Relaxed structures from a DFT study of the reaction SiH2Cl* → SiH* + HCl(g) (elimination from an adsorbed fragment; the group's Cl leaves with one of its own H atoms) at the two atoms of one dimer (Ge-SiH2Cl and Ge-H) on otherwise H-covered Si(001)-2×1

They can include metastable forms and reference structures, such as a clean host or a free molecule. Learned potentials proposed many of the starting structures, and made any amorphous part.

A slab (Ge2H48Si111), relaxed in r2SCAN+rVV10 with the first 64 atoms held:
161
Lattice="15.3748 0 0 0 15.3748 0 0 0 25" pbc="T T F"
H 1.922 0.789 6
H 5.766 0.789 6
H 9.609 0.789 6
H 13.453 0.789 6
H 1.922 3.055 6
H 5.766 3.055 6
H 9.609 3.055 6
H 13.453 3.055 6
H 1.922 4.633 6
H 5.766 4.633 6
H 9.609 4.633 6
H 13.453 4.633 6
H 1.922 6.899 6
H 5.766 6.899 6
H 9.609 6.899 6
H 13.453 6.899 6
H 1.922 8.476 6
H 5.766 8.476 6
H 9.609 8.476 6
H 13.453 8.476 6
H 1.922 10.742 6
H 5.766 10.742 6
H 9.609 10.742 6
H 13.453 10.742 6
H 1.922 12.32 6
H 5.766 12.32 6
H 9.609 12.32 6
H 13.453 12.32 6
H 1.922 14.586 6
H 5.766 14.586 6
H 9.609 14.586 6
H 13.453 14.586 6
Si 1.922 1.922 6.968
Si 5.766 1.922 6.968
Si 9.609 1.922 6.968
Si 13.453 1.922 6.968
Si 1.922 5.766 6.968
Si 5.766 5.766 6.968
Si 9.609 5.766 6.968
Si 13.453 5.766 6.968
Si 1.922 9.609 6.968
Si 5.766 9.609 6.968
Si 9.609 9.609 6.968
Si 13.453 9.609 6.968
Si 1.922 13.453 6.968
Si 5.766 13.453 6.968
Si 9.609 13.453 6.968
Si 13.453 13.453 6.968
Si 0 1.922 8.327
Si 3.844 1.922 8.327
Si 7.687 1.922 8.327
Si 11.531 1.922 8.327
Si 0 5.766 8.327
Si 3.844 5.766 8.327
Si 7.687 5.766 8.327
Si 11.531 5.766 8.327
Si 0 9.609 8.327
Si 3.844 9.609 8.327
Si 7.687 9.609 8.327
Si 11.531 9.609 8.327
Si 0 13.453 8.327
Si 3.844 13.453 8.327
Si 7.687 13.453 8.327
Si 11.531 13.453 8.327
Si 7.654 -0.001 9.68
Si 15.346 0 9.683
Si 3.868 3.843 9.681
Si 7.654 3.847 9.689
Si 15.338 3.844 9.684
Si 11.546 3.853 9.698
Si 3.875 7.685 9.685
Si 7.656 7.685 9.69
Si 11.555 7.68 9.695
Si 15.34 7.686 9.687
Si 3.879 11.531 9.681
Si 7.658 11.531 9.682
Si 11.574 11.534 9.675
Si 15.352 11.534 9.678
Si 3.874 15.373 9.679
Si 11.574 15.372 9.676
Si 9.622 11.54 10.943
Si 9.619 15.372 10.936
Si 1.924 0 10.958
Si 1.917 3.845 10.96
Si 9.591 3.88 10.998
Si 1.921 7.684 10.961
Si 9.6 7.677 10.987
Si 1.928 11.53 10.959
Si 13.459 0.002 11.122
Si 5.756 3.839 11.116
Si 13.448 3.843 11.124
Si 5.764 7.676 11.128
Si 13.45 7.684 11.131
Si 5.766 11.527 11.121
Si 13.466 11.541 11.111
Si 5.761 15.366 11.115
Si 9.625 1.914 12.246
Si 1.923 1.922 12.274
Si 1.922 5.764 12.281
Si 1.931 9.608 12.275
Si 9.637 9.624 12.258
Si 1.926 13.452 12.273
Si 9.616 13.458 12.262
Si 9.581 5.792 12.378
Si 5.753 1.911 12.507
Si 13.458 1.921 12.525
Si 5.747 5.749 12.528
Si 13.452 5.756 12.535
Si 5.757 9.603 12.519
Si 13.476 9.625 12.506
Si 5.765 13.448 12.522
Si 13.461 13.456 12.522
Si 7.8 1.874 13.701
Si 7.809 9.639 13.709
Si 11.46 9.66 13.741
Si 0.112 1.921 13.768
Si 3.735 1.922 13.768
Si 11.424 1.916 13.757
Si 11.435 5.749 13.805
Si 0.108 5.763 13.772
Si 3.731 5.765 13.782
Si 0.117 9.612 13.762
Si 3.737 9.604 13.777
Si 7.801 13.449 13.752
Si 0.114 13.453 13.766
Si 3.738 13.451 13.767
Si 11.427 13.467 13.756
Si 7.705 5.716 13.876
Si 0.721 -0.001 14.986
Si 3.129 -0.001 14.986
Si 10.812 0.003 14.979
Si 8.403 3.728 14.988
Si 0.72 3.841 14.991
Si 3.129 3.84 14.996
Si 10.811 3.817 15.002
Si 0.712 7.69 14.984
Si 3.12 7.686 15
Ge 10.937 7.737 15.042
Si 0.722 11.531 14.986
Si 3.13 11.531 14.989
Si 8.416 11.534 14.967
Si 10.823 11.554 14.978
Si 8.406 15.365 14.968
Ge 8.456 7.863 15.151
Si 7.02 6.397 16.222
H 3.664 -0.001 16.38
H 7.856 0.015 16.356
H 11.347 0.002 16.373
H 7.87 3.514 16.36
H 0.181 3.837 16.383
H 3.662 3.834 16.389
H 11.333 3.789 16.4
H 0.169 7.695 16.375
H 3.634 7.693 16.399
H 0.184 11.53 16.379
H 3.665 11.536 16.383
H 7.871 11.516 16.357
H 11.359 11.547 16.372
H 0.185 15.372 16.38
H 11.524 7.757 16.461
H 8.193 5.762 16.946
